Relaxed structures: P42/mnm NiF2(110) on P42/mnm MgF2(110)

1 cell of NiF2(110) on 1 of MgF2(110), with [001] along [001]; the film is strained by −0.7% and −1.0% in the plane and +0.5% along its normal. The learned potential PET-MAD placed the film on the substrate, for up to three pairs of terminations. DFT then relaxed up to 6 Å on each side of the interface, with the rest of the substrate held and the rest of the film rigid, and the same atoms of each slab alone.

The interface (48 F, 12 Mg and 12 Ni atoms), relaxed in r2SCAN+rVV10:
72
Lattice="3.0267 0 0 0 6.4861 0 0 0 51.84" pbc="T T F"
F 3.024 0.006 6.679
Mg 1.512 0.001 7.829
F 1.515 2.018 7.877
F 1.515 4.469 7.866
Mg 0.002 3.244 8.084
F 3.025 6.482 9.235
F 0 3.248 9.991
Mg 0 0 11.208
F 1.514 1.288 11.241
F 1.514 5.201 11.246
Mg 1.513 3.245 11.288
F 0 3.243 12.539
F 0 0 13.223
Mg 1.513 0 14.502
F 1.513 1.963 14.502
Mg 0 3.243 14.502
F 1.513 4.523 14.502
F 0 0 15.782
F 0 3.243 16.466
Mg 0 0 17.745
F 1.513 1.28 17.745
Mg 1.513 3.243 17.745
F 1.513 5.206 17.745
F 0 3.243 19.025
F 0 0 19.709
F 1.513 1.961 20.995
Mg 3.026 3.242 20.994
F 1.513 4.522 20.995
Mg 1.513 6.485 20.994
F 0 6.482 22.277
F 3.026 3.244 22.963
F 1.513 1.278 24.246
Mg 1.512 3.24 24.248
F 1.513 5.203 24.249
Mg 3.026 6.483 24.244
F 3.025 3.238 25.524
F 0 6.485 26.209
F 1.512 1.957 27.512
Ni 3.025 3.24 27.507
F 1.512 4.523 27.507
Ni 1.513 6.483 27.51
F 3.026 6.48 28.806
F 3.026 3.24 29.484
F 1.512 1.279 30.78
Ni 1.512 3.239 30.782
F 1.511 5.2 30.781
Ni 3.025 6.482 30.784
F 3.025 3.24 32.083
F 3.025 6.478 32.77
F 1.513 1.958 34.064
Ni 3.026 3.238 34.068
F 1.512 4.518 34.07
Ni 1.512 6.481 34.067
F 3.025 6.483 35.365
F 3.025 3.235 36.052
Ni 1.512 3.238 37.35
F 1.513 5.201 37.346
Ni 3.026 6.481 37.35
F 1.512 1.275 37.352
F 3.025 3.24 38.647
F 3.025 6.478 39.334
F 1.511 1.951 40.625
F 1.511 4.524 40.632
Ni 1.512 6.481 40.584
Ni 3.024 3.237 40.662
F 3.025 6.484 41.881
F 3.025 3.234 42.636
Ni 3.026 6.481 43.789
F 1.512 1.22 44.006
Ni 1.511 3.237 44.043
F 1.512 5.254 43.996
F 3.024 3.243 45.194

The strained slab of P42/mnm NiF2(110) alone (24 F and 12 Ni atoms), relaxed in r2SCAN+rVV10:
36
Lattice="3.0267 0 0 0 6.4861 0 0 0 32" pbc="T T F"
F 3.025 6.482 6.502
F 1.512 2.006 7.712
F 1.512 4.471 7.708
Ni 1.512 6.482 7.698
Ni 3.025 3.239 7.849
F 3.025 6.482 9.08
F 3.025 3.238 9.787
F 1.512 1.284 11.079
Ni 1.512 3.239 11.096
F 1.512 5.193 11.076
Ni 3.025 6.481 11.053
F 3.026 3.239 12.375
F 3.026 6.478 13.062
F 1.513 1.958 14.356
Ni 3.026 3.237 14.359
F 1.512 4.518 14.362
Ni 1.512 6.481 14.359
F 3.026 6.482 15.657
F 3.026 3.235 16.344
F 1.512 1.274 17.644
Ni 1.512 3.237 17.641
F 1.513 5.201 17.638
Ni 3.026 6.481 17.641
F 3.026 3.239 18.939
F 3.026 6.478 19.626
F 1.511 1.95 20.916
F 1.511 4.524 20.923
Ni 1.512 6.48 20.875
Ni 3.025 3.237 20.954
F 3.026 6.484 22.173
F 3.025 3.233 22.928
Ni 3.026 6.48 24.081
F 1.512 1.22 24.298
Ni 1.511 3.237 24.335
F 1.512 5.254 24.288
F 3.024 3.242 25.486
